Relaxed surfaces of NbP2 (C2/m)

Miller indices refer to the conventional cell with roughly a = 8.9 Å, b = 3.3 Å, c = 7.5 Å, beta = 119.1°. A slab's termination, or an adsorbate's site, needn't be the most stable one. Unless it was free, the lattice is the bulk crystal's, which may come from another functional.

A (20-1) slab (8 Nb and 16 P atoms), relaxed in r2SCAN:
24
Lattice="3.2942 0 0 1.6471 6.6514 0 0 0 30.5789" pbc="T T F"
P 3.294 0.974 7.454
P 1.646 3.929 7.665
Nb 3.294 5.756 8.162
Nb 1.647 1.886 9.231
P 3.295 3.81 9.795
P 1.647 6.64 9.947
P 1.647 1.531 11.804
P 3.294 4.399 11.953
Nb 1.647 6.275 12.568
Nb 3.294 2.415 13.611
P 1.648 4.299 14.231
P 1.647 0.517 14.378
P 3.294 2.038 16.201
P 1.647 4.907 16.348
Nb 1.647 0.14 16.968
Nb 1.647 2.932 18.011
P 3.294 4.808 18.626
P 3.294 1.025 18.775
P 1.647 2.567 20.632
P 3.294 5.397 20.784
Nb 3.294 0.669 21.348
Nb 3.295 3.451 22.417
P 1.648 5.278 22.914
P 1.647 1.582 23.125

A (10-1) slab (10 Nb and 20 P atoms), relaxed in r2SCAN:
30
Lattice="3.2942 0 0 0 8.4097 0 0 0 31.4498" pbc="T T F"
P 0 2.414 7.478
P 0 5.997 8.063
Nb 1.647 4.174 8.516
Nb 1.647 1.249 9.069
P 0 7.692 9.405
P 0 2.949 10.151
P 1.647 5.196 10.883
P 1.647 0.501 11.523
Nb 0 6.969 11.914
Nb 0 4.027 12.539
P 1.647 2.104 13.006
P 1.647 5.756 13.582
P 0 7.99 14.352
P 0 3.219 14.991
Nb 1.647 1.285 15.451
Nb 1.647 6.774 15.999
P 0 4.841 16.459
P 0 0.07 17.098
P 1.647 2.303 17.867
P 1.647 5.956 18.443
Nb 0 4.033 18.91
Nb 0 1.091 19.536
P 1.647 7.558 19.927
P 1.647 2.863 20.566
P 0 5.111 21.299
P 0 0.368 22.045
Nb 1.647 6.81 22.381
Nb 1.647 3.885 22.933
P 0 2.062 23.387
P 0 5.645 23.971

A (001) slab (4 Nb and 8 P atoms), relaxed in r2SCAN with the first 4 atoms held:
12
Lattice="3.2942 0 0 -1.6471 4.4367 0 0 0 26.192" pbc="T T F"
P 1.647 1.222 11.521
Nb 1.647 3.756 12.195
P 0 2.92 13.997
P 0 0.75 14.347
P 1.647 4.388 7.138
P 1.647 1.374 7.564
Nb 0 0.662 9.554
P 0 3.195 10.229
Nb 0 4.421 16.163
P 1.647 2.436 16.431
Nb 0 1.977 18.176
P 1.647 3.935 18.44

A (111) slab (10 Nb and 20 P atoms), relaxed in r2SCAN:
30
Lattice="4.7326 0 0 2.2947 7.9191 0 0 0 25.9093" pbc="T T F"
P 2.95 6.271 7.312
P 3.845 3.089 7.587
Nb 4.243 0.538 7.75
P 2.029 1.619 7.833
P 5.044 6.379 8.013
Nb 1.642 4.212 8.168
P 4.501 0.255 10.09
Nb 3.088 2.458 10.06
P 2.956 5.05 10.287
P 5.458 3.473 10.403
Nb 5.374 6.102 10.682
P 1.789 0.386 10.863
P 3.293 1.924 12.535
Nb 1.92 4.145 12.56
P 4.306 5.197 12.942
P 6.599 6.721 12.968
Nb 4.253 7.772 13.35
P 5.318 2.074 13.374
P 2.089 3.613 15.047
Nb 5.531 5.815 15.227
P 3.152 0.525 15.506
P 3.216 6.868 15.622
Nb 0.79 1.54 15.85
P 4.109 3.743 15.82
Nb 4.53 7.705 17.741
P 5.861 5.538 17.896
P 1.849 2.38 18.077
Nb 4.368 3.46 18.16
P 4.765 0.909 18.322
P 3.222 5.646 18.597
